Relaxed surfaces of LiMnTiO4 (P4322)

Miller indices refer to the conventional cell with roughly a = 5.8 Å, c = 8.7 Å. A slab's termination, or an adsorbate's site, needn't be the most stable one. Unless it was free, the lattice is the bulk crystal's, which may come from another functional.

A (001) slab (16 Li, 16 Mn, 64 O and 16 Ti atoms), relaxed in r2SCAN:
112
Lattice="8.1871 0 0 0 8.1871 0 0 0 32.2216" pbc="T T F"
Li 3.555 2.776 8.162
O 5.41 3.203 8.28
O 4.978 6.965 8.327
O 1.36 7.308 8.31
Mn 1.098 0.985 8.419
O 7.403 1.106 8.373
O 0.971 2.89 8.383
O 3.308 5.075 8.404
Mn 5.217 5.096 8.412
O 3.052 0.945 8.655
Ti 7.299 2.9 8.672
O 7.138 4.989 8.687
Ti 3.149 6.906 8.665
Li 6.202 8.119 9.301
Li 1.958 4.163 9.545
O 3.244 2.961 10.52
O 7.12 3.097 10.536
Ti 7.161 5.233 10.539
O 3.004 7.183 10.526
O 1.187 0.863 10.62
Ti 3.08 1.1 10.561
O 5.275 4.947 10.631
O 7.312 7.08 10.615
Mn 1.044 7.173 10.638
Mn 5.171 3.071 10.682
O 5.052 1.129 10.812
O 0.94 5.238 10.81
Li 0.047 1.968 11.776
Li 4.138 6.065 11.778
O 3.158 1.139 12.639
O 7.257 5.232 12.664
O 7.029 0.886 12.834
Ti 5.14 1.055 12.826
O 4.975 2.952 12.817
Mn 3.06 3.07 12.823
O 2.931 4.973 12.82
O 0.889 7.048 12.825
Mn 7.155 7.163 12.824
Ti 1.03 5.168 12.853
O 1.117 3.152 13.003
O 5.204 7.252 13.003
Li 2.029 0.012 13.907
Li 6.118 4.106 13.906
O 5.206 0.946 14.844
O 1.116 5.039 14.846
Mn 7.155 1.036 15.011
O 0.885 1.153 15.011
Ti 1.074 3.022 15.017
O 2.946 3.214 15.018
Mn 3.067 5.131 15.003
O 4.978 5.253 15.008
Ti 5.16 7.13 15.03
O 7.035 7.31 15.024
O 7.249 2.983 15.187
O 3.152 7.075 15.189
Li 4.095 2.083 16.109
Li 8.185 6.177 16.113
O 0.942 2.981 17.032
O 5.031 7.076 17.035
Mn 1.027 1.037 17.219
O 7.302 1.159 17.214
Ti 7.121 3.036 17.192
O 5.246 3.217 17.198
Mn 5.126 5.13 17.21
O 3.209 5.247 17.21
Ti 3.02 7.115 17.204
O 1.147 7.307 17.204
O 2.977 0.945 17.376
O 7.075 5.039 17.377
Li 6.163 0.012 18.315
Li 2.065 4.106 18.314
O 7.077 3.159 19.218
O 2.977 7.246 19.219
O 1.162 0.879 19.402
Ti 3.064 1.075 19.368
O 3.204 2.954 19.396
Mn 5.125 3.069 19.397
O 5.251 4.979 19.387
Ti 7.141 5.148 19.396
O 7.305 7.046 19.405
Mn 1.033 7.164 19.399
O 5.024 1.139 19.558
O 0.936 5.232 19.583
Li 8.142 1.971 20.444
Li 4.047 6.061 20.446
O 3.154 1.144 21.412
O 7.229 5.223 21.41
Mn 7.109 7.164 21.539
O 7.006 0.854 21.591
O 4.968 2.987 21.607
Mn 3.049 3.08 21.583
O 2.907 4.956 21.602
Ti 5.12 1.139 21.683
O 1.089 3.089 21.695
Ti 1.013 5.194 21.661
O 0.849 7.054 21.701
O 5.161 7.19 21.686
Li 2.136 0.069 22.677
Li 6.078 4.026 22.92
O 5.143 0.895 23.534
Ti 4.981 6.993 23.549
Ti 0.944 2.813 23.557
O 1.042 5.038 23.567
O 0.785 0.982 23.817
Mn 7.064 1.003 23.81
Mn 2.995 5.079 23.802
O 4.877 5.199 23.849
O 3.123 6.984 23.839
O 7.302 2.872 23.894
O 2.734 3.215 23.912
O 6.871 7.297 23.941
Li 0.538 6.869 24.06

A (001) slab (16 Li, 16 Mn, 64 O and 16 Ti atoms), relaxed in r2SCAN with the first 56 atoms held:
112
Lattice="8.1871 0 0 0 8.1871 0 0 0 31.3005" pbc="T T F"
Li 0 2.016 11.73
Li 4.094 6.11 11.73
O 3.153 1.115 12.652
O 7.246 5.208 12.652
O 7.034 0.883 12.821
Ti 5.157 1.064 12.826
O 4.976 2.941 12.83
Mn 3.062 3.062 12.826
O 2.941 4.976 12.821
Ti 1.064 5.157 12.826
O 0.883 7.034 12.83
Mn 7.155 7.155 12.826
O 1.115 3.153 12.999
O 5.208 7.246 12.999
Li 2.016 0 13.921
Li 6.11 4.094 13.921
O 5.208 0.941 14.842
O 1.115 5.034 14.842
Mn 7.155 1.032 15.016
O 0.883 1.153 15.011
Ti 1.064 3.03 15.016
O 2.941 3.211 15.02
Mn 3.062 5.125 15.016
O 4.976 5.246 15.011
Ti 5.157 7.123 15.016
O 7.034 7.304 15.02
O 7.246 2.979 15.19
O 3.153 7.072 15.19
Li 4.094 2.077 16.111
Li 0 6.171 16.111
O 0.941 2.979 17.032
O 5.034 7.072 17.032
Mn 1.032 1.032 17.206
O 7.304 1.153 17.21
Ti 7.123 3.03 17.206
O 5.246 3.211 17.201
Mn 5.125 5.125 17.206
O 3.211 5.246 17.21
Ti 3.03 7.123 17.206
O 1.153 7.304 17.201
O 2.979 0.941 17.38
O 7.072 5.034 17.38
Li 6.171 0 18.301
Li 2.077 4.094 18.301
O 7.072 3.153 19.222
O 2.979 7.246 19.222
O 1.153 0.883 19.401
Ti 3.03 1.064 19.396
O 3.211 2.941 19.392
Mn 5.125 3.062 19.396
O 5.246 4.976 19.401
Ti 7.123 5.157 19.396
O 7.304 7.034 19.392
Mn 1.032 7.155 19.396
O 5.034 1.115 19.57
O 0.941 5.208 19.57
Li 3.541 2.744 8.203
Li 7.634 6.838 8.203
O 0.955 2.897 8.325
O 5.388 3.204 8.292
O 5.048 6.991 8.325
O 1.295 7.297 8.292
Mn 1.104 1.006 8.439
O 7.392 1.059 8.385
Mn 5.197 5.099 8.439
O 3.298 5.153 8.385
O 3.042 0.919 8.628
O 7.136 5.012 8.628
Ti 7.288 2.905 8.654
Ti 3.194 6.998 8.654
Li 6.035 0.093 9.53
Li 1.942 4.187 9.53
O 3.173 2.95 10.486
O 7.149 3.107 10.484
O 7.266 7.043 10.486
O 3.055 7.201 10.484
O 1.175 0.911 10.613
Ti 3.034 1.118 10.629
O 5.269 5.005 10.613
Ti 7.128 5.211 10.629
Mn 5.137 3.082 10.682
Mn 1.043 7.176 10.682
O 5.028 1.093 10.837
O 0.934 5.186 10.837
Li 8.142 1.98 20.416
Li 4.049 6.073 20.416
O 3.148 1.142 21.399
O 7.242 5.235 21.399
O 7.027 0.849 21.52
O 2.934 4.942 21.52
O 4.965 2.976 21.562
O 1.098 3.094 21.586
Mn 3.061 3.077 21.562
O 0.871 7.069 21.562
O 5.191 7.187 21.586
Mn 7.155 7.171 21.562
Ti 5.124 1.115 21.655
Ti 1.03 5.208 21.655
Li 6.106 4.015 22.841
Li 2.013 8.109 22.841
O 5.208 0.835 23.499
Ti 0.941 2.858 23.45
O 1.115 4.928 23.499
Ti 5.035 6.952 23.45
O 2.883 3.149 23.563
O 6.977 7.243 23.563
Mn 7.157 0.957 23.71
Mn 3.064 5.051 23.71
O 0.847 1.069 23.783
O 7.304 2.839 23.753
O 4.94 5.163 23.783
O 3.211 6.933 23.753

A (110) slab (16 Li, 16 Mn, 64 O and 16 Ti atoms), relaxed in r2SCAN:
112
Lattice="8.1871 0 0 0 8.7608 0 0 0 31.0742" pbc="T T F"
Li 5.482 5.983 8.238
O 5.274 0.221 8.285
O 7.018 1.98 8.272
O 1.163 4.593 8.254
O 2.985 6.297 8.315
Mn 5.145 2.128 8.355
Mn 3.033 4.39 8.385
O 3.202 2.41 8.472
O 4.993 4.162 8.474
O 7.23 6.72 8.477
O 0.889 8.486 8.487
Ti 7.145 0.162 8.568
Ti 1.1 6.421 8.563
Li 3.941 7.869 9.235
Li 8.177 3.295 9.261
O 7.305 0.021 10.364
Ti 2.945 2.27 10.366
O 5.212 6.35 10.414
O 0.896 6.513 10.355
Mn 7.129 6.533 10.402
Mn 1.054 8.739 10.403
O 2.963 0.204 10.479
O 4.997 2.318 10.5
O 3.179 4.162 10.513
Ti 5.173 4.162 10.5
O 1.101 2.194 10.557
O 7.051 4.342 10.575
Li 6.152 1.084 11.51
Li 2.049 5.437 11.504
O 7.01 6.571 12.305
O 1.151 8.736 12.317
O 2.92 2.007 12.403
O 5.234 4.543 12.402
Ti 5.117 6.588 12.424
Ti 3.022 0.042 12.495
Mn 0.987 2.168 12.491
Mn 7.182 4.406 12.496
O 3.148 6.738 12.531
O 5.02 8.581 12.536
O 7.284 2.183 12.626
O 0.887 4.372 12.623
Li 8.179 7.645 13.446
Li 4.078 3.263 13.519
O 4.977 6.555 14.329
O 0.926 2.351 14.447
O 7.246 4.206 14.446
O 3.209 8.753 14.372
Ti 7.089 2.217 14.506
Ti 1.078 4.34 14.506
Mn 3.078 6.549 14.473
Mn 5.119 8.739 14.493
O 7.055 0.163 14.588
O 1.131 6.381 14.588
O 5.222 2.183 14.67
O 2.952 4.355 14.663
Li 6.094 5.474 15.52
Li 2.093 1.094 15.554
O 2.965 6.564 16.405
O 5.235 8.736 16.411
O 7.056 2.001 16.486
O 1.132 4.543 16.486
Mn 5.109 2.168 16.601
Mn 3.068 4.359 16.581
Ti 1.098 6.598 16.568
O 7.261 6.731 16.628
O 0.941 8.586 16.628
Ti 7.109 8.72 16.568
O 3.21 2.174 16.745
O 4.978 4.373 16.702
Li 0.008 3.265 17.628
Li 4.11 7.644 17.555
O 0.903 6.563 18.448
O 5.039 2.357 18.543
O 3.167 4.2 18.538
O 7.3 8.753 18.451
Mn 1.005 0.026 18.579
Ti 3.071 2.207 18.65
Ti 5.165 4.422 18.579
Mn 7.2 6.548 18.583
O 2.953 0.162 18.672
O 5.267 6.387 18.672
O 1.177 2.191 18.769
O 7.036 4.356 18.757
Li 6.138 1.056 19.57
Li 2.035 5.465 19.564
O 7.086 6.575 20.517
O 1.136 8.722 20.499
O 5.224 4.585 20.595
O 3.19 6.698 20.574
Ti 3.014 8.542 20.574
O 5.008 8.543 20.562
O 2.975 1.969 20.66
O 7.291 2.132 20.719
Mn 1.058 2.152 20.672
O 0.882 4.401 20.71
Mn 7.133 4.359 20.671
Ti 5.242 6.65 20.708
Li 4.246 3.489 21.839
Li 0.01 7.676 21.814
Ti 7.087 2.04 22.511
Ti 1.042 4.542 22.507
O 0.957 2.34 22.597
O 7.298 4.106 22.587
O 4.985 6.79 22.602
O 3.194 8.542 22.6
Mn 5.154 0.01 22.689
Mn 3.042 6.509 22.719
O 7.024 0.213 22.82
Li 2.705 1.603 22.837
O 5.202 1.917 22.759
O 2.913 4.602 22.789
O 1.169 6.36 22.802
